Relaxed structures from a DFT study of these cases:
- a Si dangling bond (backed by three Si, a model of the Pb1 centre) with B in place of the Si near the interface of SiO2 on Si(001)
- a Si dangling bond (backed by three Si, a model of the Pb1 centre) near the interface of SiO2 on Si(001)

They can include metastable forms and reference structures, such as a clean host or a free molecule. Learned potentials proposed many of the starting structures, and made any amorphous part.

A periodic cell (BH5O86Si165, charge -2), relaxed in r2SCAN:
257
Lattice="12.1738 0 0 0 12.1738 0 -0.3008 0.1299 29.8115" pbc="T T T"
O 5.985 6.088 0.09
O 3.825 1.362 0.213
Si 9.174 11.187 0.275
Si 2.462 8.932 0.417
O 10.359 10.092 0.523
Si 2.278 0.9 0.559
Si 4.516 5.536 0.647
Si 11.721 7.694 0.632
Si 5.332 1.826 0.708
Si 11.906 3.904 0.736
Si 7.444 6.71 0.695
Si 9.544 3.299 0.888
O 9.844 0.333 0.971
B 7.397 10.647 1.063
Si 2.347 10.96 1.698
Si 3.543 7.332 1.83
Si 7.191 8.801 1.816
Si 6.227 12.081 1.816
Si 1.127 2.429 1.95
Si 10.883 9.428 1.939
Si 8.423 5.018 2.021
Si 12.107 5.875 1.972
Si 4.867 3.69 2.054
Si 9.641 1.391 2.198
Si 4.245 11.551 3.099
Si 1.775 6.643 3.249
Si 5.383 8.056 3.182
Si 0.516 10.407 3.158
Si 2.948 3.135 3.302
Si 9.002 9.095 3.314
Si 7.783 0.682 3.409
Si 11.574 1.78 3.431
Si 6.666 4.302 3.401
Si 10.26 5.559 3.387
Si 3.59 1.205 4.526
Si 1.135 8.547 4.54
Si 6.021 6.218 4.6
Si 4.769 9.805 4.615
Si 8.447 10.968 4.65
Si 10.894 3.68 4.683
Si 2.388 4.917 4.708
Si -0.038 12.111 4.711
Si 7.23 2.494 4.777
Si 9.668 7.355 4.757
Si 1.809 0.609 5.988
Si 5.356 1.846 6.007
Si 0.543 4.307 6.038
Si 4.233 5.549 6.009
Si 7.82 6.736 6.05
Si 11.537 7.966 6.022
Si 2.949 9.158 5.961
Si 6.609 10.373 6.006
Si 10.265 11.555 6.035
Si 9.084 3.079 6.076
Si 9.687 1.23 7.387
Si 1.171 2.452 7.353
Si 4.8 3.693 7.358
Si 8.453 4.911 7.402
Si -0.049 6.138 7.388
Si 3.587 7.357 7.367
Si 7.218 8.562 7.394
Si 10.892 9.758 7.41
Si 2.374 10.97 7.365
Si 6.001 12.201 7.365
Si 7.838 0.641 8.723
Si 11.515 1.86 8.731
Si 2.982 3.085 8.726
Si 6.62 4.277 8.744
Si 10.29 5.526 8.744
Si 1.777 6.724 8.743
Si 0.546 10.397 8.748
Si 4.187 11.58 8.737
Si 5.408 7.937 8.758
Si 9.054 9.146 8.761
Si -0.057 0.057 10.112
Si 3.58 1.252 10.087
Si 7.249 2.463 10.108
Si 10.918 3.697 10.101
Si 2.396 4.901 10.11
Si 6.006 6.094 10.13
Si 9.656 7.31 10.134
Si 1.142 8.551 10.086
Si 4.801 9.768 10.108
Si 8.45 11 10.095
Si 5.411 1.847 11.446
Si 2.968 9.138 11.442
Si 1.765 0.664 11.479
Si 9.08 3.104 11.461
Si 0.586 4.278 11.469
Si 4.192 5.492 11.521
Si 7.833 6.68 11.508
Si 11.497 7.93 11.455
Si 6.625 10.397 11.459
Si 10.274 11.628 11.452
Si 9.697 1.299 12.821
Si -0.016 6.103 12.809
Si 7.204 8.549 12.786
Si 10.851 9.77 12.769
Si 2.351 10.963 12.77
Si 6.013 12.224 12.828
Si 1.204 2.485 12.894
Si 4.825 3.637 12.852
Si 8.467 4.865 12.917
Si 3.551 7.344 12.856
Si 9.006 9.198 14.122
Si 0.517 10.325 14.099
Si 4.159 11.552 14.139
Si 7.847 0.746 14.167
Si 11.515 1.9 14.219
Si 10.376 5.511 14.193
Si 5.392 7.977 14.172
Si 3.069 3.007 14.296
Si 6.598 4.223 14.282
Si 1.754 6.693 14.259
Si 9.736 7.403 15.444
Si 8.386 11.063 15.447
Si -0.082 12.153 15.431
Si 5.998 6.161 15.498
Si 3.604 1.099 15.641
Si 10.943 3.709 15.645
Si 2.519 4.886 15.613
Si 1.067 8.543 15.569
Si 4.789 9.781 15.56
Si 7.171 2.392 15.757
Si 7.962 6.588 16.664
Si 10.297 11.434 16.731
Si 1.791 0.098 16.822
Si 2.846 9.354 16.829
Si 6.455 10.925 16.788
Si 8.909 3.553 16.896
Si 0.701 4.31 16.942
Si 11.265 8.461 16.896
Si 5.556 1.045 17.009
Si 4.325 5.57 17.023
O 8.319 5.066 17.164
O 10.754 9.957 17.286
O 2.336 10.818 17.354
O 0.417 5.765 17.625
H 4.815 4.358 17.75
H 10.052 0.145 17.902
O 7.859 7.616 17.934
O 1.279 0.756 18.229
O 1.054 3.348 18.225
O 3.083 8.426 18.181
O 6.9 10.156 18.191
O 9.253 3.096 18.441
O 11.356 7.834 18.408
Si 4.156 7.297 18.659
Si 7.04 8.673 18.829
Si 11.726 6.338 18.857
O 10.39 5.46 19.031
O 5.548 8.071 18.993
Si 1.592 2.085 19.073
Si 4.623 1.343 19.21
O 3.204 2.18 19.281
Si 9.678 4.136 19.616
O 4.35 12.015 19.816
O 3.717 6.708 20.137
O 5.643 2.125 20.208
O 0.438 6.33 20.191
O 7.844 8.814 20.224
O 0.785 1.967 20.479
O 10.754 3.393 20.533
O 8.399 4.622 20.45
H 2.139 11.012 20.575
O 6.067 5.709 20.809
Si 3.469 11.386 21.048
O 8.017 1.469 21.134
H 2.413 7.944 21.107
O 10.596 0.856 21.209
Si 11.54 2.185 21.226
O 8.721 11.14 21.171
Si 4.699 6.346 21.396
Si 6.557 2.025 21.537
Si 7.27 4.919 21.541
Si 8.119 9.689 21.556
Si 9.112 0.429 21.717
Si 0.541 6.934 21.681
O 4.2 10.085 21.673
O 1.746 8.003 21.799
O 6.725 3.516 22.146
O 11.329 7.668 22.051
O 3.348 0.341 22.207
O 5.062 7.69 22.204
O 3.988 5.232 22.324
O 6.712 9.816 22.327
O 9.184 9.011 22.543
Si 5.224 9.251 22.593
O 5.86 1.067 22.653
O 0.74 5.663 22.663
O 11.784 2.646 22.758
O 7.783 5.842 22.771
Si 4.331 1.125 23.217
O 3.891 2.675 23.169
O 9.944 4.533 23.227
Si 10.399 8.227 23.235
O 9.008 0.5 23.334
Si 3.86 4.222 23.586
Si 10.983 3.486 23.891
Si 8.95 5.637 23.878
O 9.768 7.009 24.105
Si 1.053 5.293 24.198
O 11.292 9.142 24.233
O 4.957 9.425 24.187
O 2.431 4.478 24.281
O 11.303 0.227 24.474
O 4.241 0.439 24.685
Si 9.843 0.896 24.66
O 5.026 4.505 24.678
O 10.084 2.492 24.788
O -0.116 4.317 24.768
O 1.133 6.655 25.042
O 1.697 11.974 24.973
O 4.778 7.044 25.101
O 8.368 5.121 25.279
Si 5.419 8.492 25.439
O 7.046 8.473 25.567
Si 0.223 12.145 25.625
Si 11.161 9.371 25.847
Si 3.088 12.261 25.772
Si 4.925 5.622 25.853
O 9.13 0.387 25.992
O 9.565 9.429 26.069
O -0.251 10.738 26.314
Si 1.106 7.368 26.495
O 2.246 8.517 26.504
O 0.323 1.309 26.573
O 11.846 8.122 26.638
Si 8.042 9.265 26.595
O 2.914 1.385 26.73
O 3.649 5.255 26.749
O 6.258 5.773 26.736
O 7.393 10.746 26.731
O 3.317 10.987 26.73
Si 7.725 5.094 26.763
O 4.807 8.946 26.869
O 7.412 3.576 27.183
Si 8.215 12.056 27.227
Si 3.32 9.461 27.266
Si 1.566 1.916 27.476
O 1.756 3.539 27.614
O 1.372 6.196 27.599
O 7.23 1.066 27.679
Si 2.474 5 27.825
O 8.711 5.889 27.768
O 8.147 8.467 27.984
Si 7.264 2.516 28.394
O 9.099 11.608 28.478
Si 8.721 7.177 28.805
O 3.018 9.365 28.846
O 1.285 1.19 28.89
H -0.159 4.268 29.138
O 5.877 2.587 29.234
O 8.546 2.815 29.324
O 3.178 5.154 29.27
O 10.265 7.448 29.301
O 0.665 8.456 29.795

A periodic cell (BH5O86Si165, charge -1, net moment 1 μB), relaxed in r2SCAN:
257
Lattice="12.1738 0 0 0 12.1738 0 -0.3008 0.1299 29.8115" pbc="T T T"
O 0.977 8.327 0
O 5.991 6.098 0.11
O 3.835 1.358 0.231
Si 9.169 11.183 0.263
Si 2.475 8.935 0.416
O 10.343 10.081 0.53
Si 2.284 0.902 0.556
Si 4.519 5.54 0.645
Si 11.729 7.692 0.632
Si 5.344 1.831 0.706
Si 11.911 3.904 0.732
Si 7.46 6.713 0.69
Si 9.551 3.293 0.884
O 9.834 0.314 0.991
B 7.372 10.639 1.011
Si 2.349 10.964 1.698
Si 3.549 7.333 1.834
Si 7.207 8.795 1.826
Si 6.231 12.084 1.813
Si 1.13 2.429 1.946
Si 10.889 9.426 1.94
Si 8.424 5.012 2.015
Si 12.112 5.872 1.973
Si 4.868 3.691 2.053
Si 9.645 1.388 2.204
Si 4.25 11.549 3.102
Si 5.389 8.058 3.189
Si 0.52 10.409 3.158
Si 2.949 3.137 3.3
Si 1.78 6.641 3.252
Si 9.017 9.083 3.33
Si 7.785 0.682 3.416
Si 11.58 1.775 3.429
Si 6.668 4.298 3.4
Si 10.261 5.556 3.383
Si 3.588 1.206 4.527
Si 1.137 8.548 4.54
Si 6.02 6.211 4.604
Si 4.77 9.806 4.617
Si 10.893 3.675 4.681
Si 2.387 4.915 4.709
Si 8.455 10.967 4.657
Si -0.034 12.11 4.712
Si 7.228 2.489 4.774
Si 9.666 7.344 4.76
Si 1.809 0.607 5.99
Si 5.353 1.843 6.005
Si 0.541 4.304 6.034
Si 4.23 5.545 6.012
Si 11.537 7.967 6.018
Si 2.949 9.158 5.962
Si 6.612 10.373 6.004
Si 10.272 11.556 6.038
Si 9.082 3.074 6.072
Si 7.817 6.733 6.053
Si 9.687 1.229 7.391
Si 1.167 2.45 7.351
Si 4.795 3.687 7.363
Si 8.445 4.903 7.409
Si -0.053 6.133 7.386
Si 3.584 7.356 7.368
Si 7.22 8.561 7.401
Si 10.894 9.757 7.412
Si 2.373 10.968 7.369
Si 6 12.2 7.368
Si 7.837 0.64 8.727
Si 11.515 1.857 8.733
Si 2.976 3.084 8.727
Si 10.287 5.523 8.744
Si 1.772 6.724 8.742
Si 4.186 11.577 8.739
Si 6.614 4.272 8.751
Si 5.404 7.939 8.761
Si 9.057 9.145 8.767
Si 0.546 10.396 8.75
Si -0.06 0.054 10.113
Si 3.576 1.25 10.085
Si 7.245 2.458 10.11
Si 10.914 3.692 10.1
Si 2.388 4.898 10.109
Si 6.001 6.093 10.128
Si 9.653 7.306 10.133
Si 1.139 8.549 10.088
Si 4.798 9.768 10.111
Si 8.448 10.998 10.096
Si 5.404 1.845 11.446
Si 2.962 9.137 11.442
Si 1.76 0.663 11.479
Si 9.077 3.102 11.463
Si 0.581 4.277 11.471
Si 4.184 5.494 11.519
Si 7.829 6.678 11.506
Si 11.494 7.927 11.457
Si 6.622 10.397 11.46
Si 10.272 11.627 11.454
Si 9.691 1.297 12.823
Si -0.021 6.101 12.813
Si 7.2 8.548 12.788
Si 10.845 9.768 12.77
Si 2.345 10.961 12.77
Si 6.007 12.223 12.831
Si 1.198 2.483 12.893
Si 4.819 3.637 12.852
Si 8.46 4.863 12.918
Si 3.544 7.346 12.857
Si 9.002 9.197 14.122
Si 0.512 10.324 14.096
Si 4.151 11.552 14.138
Si 7.84 0.747 14.166
Si 11.508 1.901 14.217
Si 10.369 5.509 14.193
Si 5.386 7.978 14.171
Si 3.062 3.01 14.292
Si 6.593 4.224 14.283
Si 1.749 6.694 14.257
Si 9.73 7.4 15.443
Si 8.379 11.064 15.444
Si -0.088 12.152 15.429
Si 5.99 6.162 15.498
Si 3.6 1.1 15.638
Si 10.937 3.708 15.647
Si 2.514 4.886 15.613
Si 1.061 8.543 15.568
Si 4.785 9.781 15.559
Si 7.163 2.392 15.757
Si 7.955 6.59 16.665
Si 10.291 11.434 16.73
Si 1.785 0.104 16.822
Si 2.841 9.353 16.829
Si 6.451 10.926 16.789
Si 8.902 3.553 16.9
Si 0.695 4.314 16.946
Si 11.259 8.457 16.898
Si 5.547 1.049 17.012
Si 4.318 5.572 17.025
O 8.31 5.066 17.152
O 10.745 9.954 17.271
O 2.333 10.821 17.338
O 0.411 5.772 17.618
H 4.808 4.351 17.735
H 10.046 0.146 17.9
O 7.855 7.622 17.928
O 1.275 0.761 18.225
O 1.052 3.347 18.22
O 3.078 8.424 18.176
O 6.896 10.158 18.188
O 9.244 3.097 18.441
O 11.349 7.834 18.409
Si 4.152 7.298 18.664
Si 7.037 8.676 18.831
Si 11.721 6.337 18.859
O 10.387 5.455 19.018
O 5.544 8.075 18.983
Si 1.59 2.087 19.076
Si 4.619 1.343 19.218
O 3.203 2.183 19.273
Si 9.676 4.135 19.618
O 4.341 12.014 19.813
O 3.717 6.708 20.138
O 5.644 2.124 20.206
O 0.436 6.327 20.189
O 7.843 8.818 20.222
O 8.399 4.626 20.449
O 0.786 1.968 20.479
O 10.757 3.393 20.525
H 2.136 11.011 20.579
O 6.068 5.713 20.806
O 8.019 1.474 21.131
H 2.416 7.947 21.11
Si 3.466 11.385 21.053
O 10.597 0.857 21.205
Si 11.54 2.185 21.227
O 8.717 11.144 21.166
Si 4.7 6.346 21.399
Si 6.56 2.027 21.538
Si 7.269 4.922 21.541
Si 8.12 9.693 21.556
Si 9.113 0.431 21.715
Si 0.542 6.934 21.68
O 4.201 10.085 21.673
O 1.74 8.01 21.793
O 11.327 7.665 22.047
O 6.723 3.519 22.143
O 3.351 0.342 22.208
O 5.06 7.692 22.204
O 3.991 5.231 22.326
O 6.713 9.816 22.327
O 9.188 9.016 22.54
Si 5.225 9.252 22.595
O 5.862 1.067 22.651
O 0.748 5.665 22.661
O 11.784 2.65 22.756
O 7.782 5.845 22.77
Si 4.335 1.126 23.219
O 3.894 2.675 23.17
O 9.946 4.538 23.224
Si 10.401 8.229 23.233
O 9.011 0.502 23.333
Si 3.862 4.222 23.588
Si 10.984 3.491 23.889
Si 8.952 5.642 23.875
O 9.767 7.014 24.104
Si 1.057 5.295 24.197
O 11.297 9.142 24.23
O 4.961 9.426 24.189
O 2.434 4.479 24.285
O 11.306 0.231 24.475
O 4.246 0.439 24.686
Si 9.846 0.901 24.657
O 5.03 4.504 24.68
O 10.085 2.497 24.787
O -0.113 4.321 24.767
O 1.139 6.657 25.043
O 1.702 11.978 24.974
O 4.786 7.043 25.105
O 8.371 5.125 25.277
Si 5.424 8.492 25.44
O 7.051 8.472 25.57
Si 0.227 12.147 25.624
Si 11.168 9.373 25.843
Si 3.092 12.263 25.772
Si 4.93 5.621 25.854
O 9.131 0.393 25.99
O 9.571 9.432 26.068
O -0.246 10.74 26.312
Si 1.109 7.37 26.495
O 2.249 8.519 26.511
O 0.327 1.31 26.576
O 11.85 8.125 26.639
Si 8.05 9.266 26.591
O 2.92 1.388 26.732
O 6.261 5.767 26.744
O 7.399 10.745 26.736
O 3.32 10.991 26.734
Si 7.732 5.093 26.759
O 3.655 5.256 26.753
O 4.813 8.948 26.871
O 7.428 3.574 27.185
Si 8.22 12.058 27.223
Si 3.326 9.464 27.265
Si 1.571 1.919 27.472
O 1.76 3.541 27.622
O 1.375 6.2 27.603
O 7.23 1.062 27.685
Si 2.478 5.004 27.824
O 8.718 5.887 27.768
O 8.159 8.471 27.985
Si 7.272 2.514 28.39
O 9.109 11.617 28.476
Si 8.732 7.178 28.795
O 3.029 9.369 28.85
O 1.295 1.194 28.892
H -0.156 4.274 29.136
O 5.887 2.595 29.237
O 8.554 2.8 29.328
O 3.182 5.159 29.272
O 10.273 7.442 29.307

A periodic cell (BH5O86Si165, charge +1, net moment 1 μB), relaxed in r2SCAN:
257
Lattice="12.1738 0 0 0 12.1738 0 -0.3008 0.1299 29.8115" pbc="T T T"
O 0.985 8.328 -0.002
O 5.996 6.122 0.123
O 3.86 1.339 0.254
Si 9.23 11.195 0.253
Si 2.485 8.937 0.394
Si 2.295 0.908 0.543
O 10.355 10.057 0.512
Si 4.517 5.55 0.627
Si 11.741 7.68 0.61
Si 5.354 1.868 0.687
Si 11.915 3.902 0.708
Si 7.485 6.699 0.661
Si 9.555 3.283 0.861
O 9.882 0.277 1.046
B 7.403 10.649 1.099
Si 2.351 10.966 1.694
Si 3.544 7.333 1.833
Si 6.207 12.106 1.838
Si 1.134 2.437 1.938
Si 7.201 8.756 1.857
Si 10.918 9.423 1.93
Si 8.424 4.997 2.004
Si 12.117 5.864 1.968
Si 4.862 3.706 2.053
Si 9.676 1.402 2.214
Si 4.231 11.54 3.115
Si 1.778 6.64 3.248
Si 5.366 8.048 3.205
Si 0.533 10.413 3.155
Si 2.948 3.137 3.295
Si 9.051 9.114 3.334
Si 7.829 0.671 3.426
Si 11.601 1.79 3.44
Si 6.667 4.296 3.392
Si 10.261 5.551 3.368
Si 3.583 1.208 4.535
Si 1.139 8.548 4.542
Si 6.011 6.199 4.614
Si 4.769 9.803 4.632
Si 10.892 3.682 4.688
Si 2.38 4.911 4.711
Si 9.648 7.335 4.749
Si 8.474 10.97 4.691
Si -0.029 12.112 4.714
Si 7.209 2.479 4.768
Si 1.809 0.605 5.997
Si 5.345 1.837 6.013
Si 0.538 4.305 6.039
Si 4.221 5.537 6.016
Si 11.526 7.972 6.004
Si 2.945 9.156 5.97
Si 6.612 10.369 6.011
Si 9.077 3.061 6.062
Si 7.807 6.73 6.054
Si 10.29 11.563 6.057
Si 9.687 1.233 7.402
Si 1.163 2.449 7.356
Si 4.789 3.682 7.371
Si 8.436 4.894 7.403
Si -0.065 6.136 7.383
Si 3.581 7.352 7.373
Si 7.22 8.558 7.409
Si 10.898 9.753 7.419
Si 2.375 10.967 7.378
Si 6.003 12.199 7.377
Si 7.837 0.639 8.734
Si 11.514 1.859 8.74
Si 2.972 3.079 8.731
Si 10.281 5.515 8.74
Si 1.765 6.725 8.74
Si 4.187 11.576 8.745
Si 6.612 4.269 8.753
Si 5.402 7.936 8.765
Si 9.057 9.144 8.77
Si 0.548 10.393 8.756
Si -0.061 0.052 10.114
Si 3.576 1.247 10.091
Si 7.244 2.458 10.115
Si 10.912 3.692 10.104
Si 2.38 4.896 10.106
Si 5.999 6.09 10.13
Si 9.648 7.3 10.128
Si 1.14 8.546 10.089
Si 4.798 9.766 10.115
Si 8.449 10.997 10.1
Si 5.404 1.845 11.448
Si 2.96 9.134 11.446
Si 1.757 0.66 11.481
Si 9.077 3.1 11.464
Si 0.581 4.274 11.473
Si 4.182 5.49 11.517
Si 7.829 6.675 11.508
Si 11.491 7.922 11.454
Si 6.621 10.397 11.463
Si 10.269 11.628 11.455
Si 9.691 1.296 12.825
Si -0.022 6.1 12.809
Si 7.198 8.546 12.785
Si 10.844 9.765 12.762
Si 2.344 10.96 12.77
Si 6.007 12.223 12.832
Si 1.198 2.481 12.895
Si 4.816 3.636 12.854
Si 8.458 4.86 12.918
Si 3.545 7.34 12.853
Si 9.001 9.198 14.122
Si 0.506 10.323 14.097
Si 4.148 11.552 14.137
Si 7.839 0.748 14.167
Si 11.507 1.901 14.217
Si 10.372 5.505 14.194
Si 5.386 7.975 14.174
Si 3.062 3.008 14.293
Si 6.594 4.222 14.284
Si 1.749 6.688 14.259
Si 9.73 7.4 15.431
Si 8.377 11.063 15.44
Si -0.091 12.153 15.427
Si 5.989 6.159 15.495
Si 3.602 1.099 15.637
Si 10.94 3.708 15.649
Si 2.518 4.884 15.613
Si 1.058 8.539 15.559
Si 4.783 9.781 15.553
Si 7.161 2.39 15.759
Si 7.958 6.591 16.668
Si 10.287 11.437 16.732
Si 1.783 0.106 16.821
Si 2.837 9.351 16.831
Si 6.448 10.929 16.79
Si 8.905 3.551 16.902
Si 11.255 8.456 16.904
Si 5.546 1.051 17.015
Si 0.698 4.318 16.952
Si 4.322 5.569 17.029
O 8.312 5.065 17.138
O 10.745 9.954 17.259
O 2.329 10.819 17.327
O 0.413 5.781 17.607
H 4.812 4.34 17.724
H 10.04 0.147 17.902
O 7.86 7.628 17.921
O 1.273 0.768 18.217
O 1.052 3.351 18.22
O 3.076 8.417 18.166
O 6.899 10.16 18.18
O 9.246 3.094 18.436
O 11.341 7.83 18.406
Si 4.154 7.297 18.667
Si 7.039 8.679 18.831
Si 11.725 6.334 18.859
O 10.395 5.444 19.007
O 5.546 8.078 18.966
Si 1.591 2.09 19.078
Si 4.618 1.344 19.225
O 3.205 2.187 19.264
Si 9.681 4.13 19.619
O 4.337 12.013 19.804
O 3.719 6.71 20.136
O 5.649 2.124 20.203
O 0.445 6.333 20.183
O 7.843 8.821 20.218
O 8.4 4.629 20.437
O 0.79 1.966 20.478
O 10.76 3.388 20.524
H 2.136 11.008 20.578
O 6.069 5.718 20.796
Si 3.467 11.381 21.05
O 8.028 1.485 21.129
H 2.424 7.964 21.118
O 10.601 0.853 21.207
Si 11.544 2.181 21.228
O 8.71 11.15 21.16
Si 4.702 6.345 21.398
Si 6.566 2.033 21.535
Si 7.271 4.927 21.531
Si 8.123 9.697 21.553
Si 9.113 0.433 21.711
Si 0.551 6.936 21.677
O 4.208 10.081 21.664
O 1.747 8.012 21.8
O 11.334 7.662 22.042
O 6.724 3.526 22.137
O 3.358 0.338 22.205
O 5.06 7.689 22.206
O 3.996 5.228 22.322
O 6.719 9.81 22.331
O 9.198 9.025 22.532
O 5.87 1.072 22.648
Si 5.229 9.25 22.589
O 0.756 5.664 22.655
O 11.789 2.647 22.757
O 7.791 5.853 22.755
Si 4.342 1.125 23.212
O 3.893 2.671 23.17
O 9.957 4.545 23.215
Si 10.408 8.234 23.222
O 9.01 0.502 23.332
Si 3.866 4.218 23.582
Si 10.991 3.495 23.884
Si 8.962 5.651 23.855
O 9.77 7.024 24.1
Si 1.064 5.294 24.19
O 11.301 9.146 24.227
O 4.965 9.427 24.186
O 2.444 4.484 24.29
O 11.305 0.233 24.477
Si 9.849 0.911 24.647
O 4.256 0.438 24.683
O 5.036 4.498 24.677
O 10.088 2.504 24.785
O -0.106 4.322 24.765
O 1.144 6.657 25.04
O 1.706 11.982 24.974
O 4.792 7.042 25.107
O 8.375 5.131 25.259
Si 5.427 8.492 25.431
O 7.056 8.465 25.573
Si 0.23 12.148 25.619
Si 4.936 5.616 25.844
Si 11.176 9.377 25.834
Si 3.1 12.268 25.762
O 9.133 0.408 25.991
O 9.578 9.44 26.076
O -0.242 10.743 26.315
Si 1.11 7.373 26.484
O 2.249 8.524 26.514
O 0.329 1.309 26.58
O 11.852 8.129 26.64
Si 8.055 9.267 26.576
O 2.929 1.395 26.727
Si 7.74 5.098 26.733
O 6.264 5.753 26.747
O 7.396 10.744 26.738
O 3.326 11.002 26.74
O 3.665 5.257 26.755
O 4.82 8.953 26.867
O 7.465 3.577 27.182
Si 3.332 9.471 27.248
Si 8.205 12.068 27.196
Si 1.578 1.926 27.453
O 1.761 3.547 27.626
O 1.379 6.209 27.605
O 7.204 1.056 27.678
Si 2.478 5.011 27.808
O 8.724 5.898 27.751
O 8.161 8.496 27.994
Si 7.28 2.513 28.367
O 9.072 11.639 28.484
Si 8.744 7.187 28.762
O 3.048 9.376 28.847
O 1.314 1.208 28.888
H -0.148 4.274 29.116
O 5.899 2.615 29.229
O 8.559 2.749 29.33
O 3.183 5.165 29.268
O 10.278 7.44 29.3
